Relaxed surfaces of ScTa2C3 (Immm)

Miller indices refer to the conventional cell with roughly a = 3.2 Å, b = 4.5 Å, c = 9.6 Å. A slab's termination, or an adsorbate's site, needn't be the most stable one. Unless it was free, the lattice is the bulk crystal's, which may come from another functional.

A (010) slab (12 C, 4 Sc and 8 Ta atoms), relaxed in RPBE:
24
Lattice="3.2015 0 0 0 9.6513 0 0 0 21.6763" pbc="T T F"
Sc 0 0 7.386
C 1.601 1.714 7.431
C 1.601 4.826 7.407
C 1.601 7.938 7.431
Ta 0 3.235 7.625
Ta 0 6.417 7.625
C 0 0 9.651
Ta 1.601 1.554 9.717
C 0 3.173 9.704
C 0 6.478 9.704
Ta 1.601 8.097 9.717
Sc 1.601 4.826 9.756
Sc 0 0 11.92
C 1.601 1.653 11.972
Ta 0 3.272 11.959
C 1.601 4.826 12.025
Ta 0 6.38 11.959
C 1.601 7.999 11.972
Ta 1.601 1.591 14.052
Ta 1.601 8.06 14.052
C 0 3.112 14.245
C 0 6.539 14.245
C 0 0 14.27
Sc 1.601 4.826 14.291

A (010) slab with H added as an adsorbate (24 C, 1 H, 8 Sc and 16 Ta atoms), relaxed in RPBE with the first 24 atoms held:
49
Lattice="6.403 0 0 0 9.6513 0 0 0 21.6763" pbc="T T F"
Sc 0 0 6.136
Sc 3.201 0 6.136
C 1.601 1.714 6.181
C 4.802 1.714 6.181
C 1.601 4.826 6.157
C 4.802 4.826 6.157
C 1.601 7.938 6.181
C 4.802 7.938 6.181
Ta 0 3.235 6.375
Ta 3.201 3.235 6.375
Ta 0 6.417 6.375
Ta 3.201 6.417 6.375
C 0 0 8.401
C 3.201 0 8.401
Ta 1.601 1.554 8.467
Ta 4.802 1.554 8.467
C 0 3.173 8.454
C 3.201 3.173 8.454
Sc 1.601 4.826 8.506
Sc 4.802 4.826 8.506
C 0 6.478 8.454
C 3.201 6.478 8.454
Ta 1.601 8.097 8.467
Ta 4.802 8.097 8.467
Sc 0 0.002 10.672
Sc 3.201 0.008 10.666
C 1.6 1.656 10.725
C 4.803 1.656 10.725
Ta 0 3.268 10.698
Ta 3.201 3.263 10.691
Ta 0 6.378 10.693
Ta 3.201 6.386 10.705
C 1.602 8.001 10.737
C 4.801 8.001 10.737
C 1.601 4.83 10.778
C 4.802 4.83 10.778
Ta 1.596 1.602 12.799
Ta 4.807 1.602 12.799
Ta 1.633 8.1 12.802
Ta 4.77 8.1 12.802
C 0 0.017 13.015
C 3.201 0.008 13.025
C 0 3.116 12.995
C 3.201 3.124 12.997
Sc 1.626 4.8 13.016
Sc 4.777 4.8 13.016
C 3.201 6.555 12.992
C 0 6.555 13.088
H 0 6 14.077
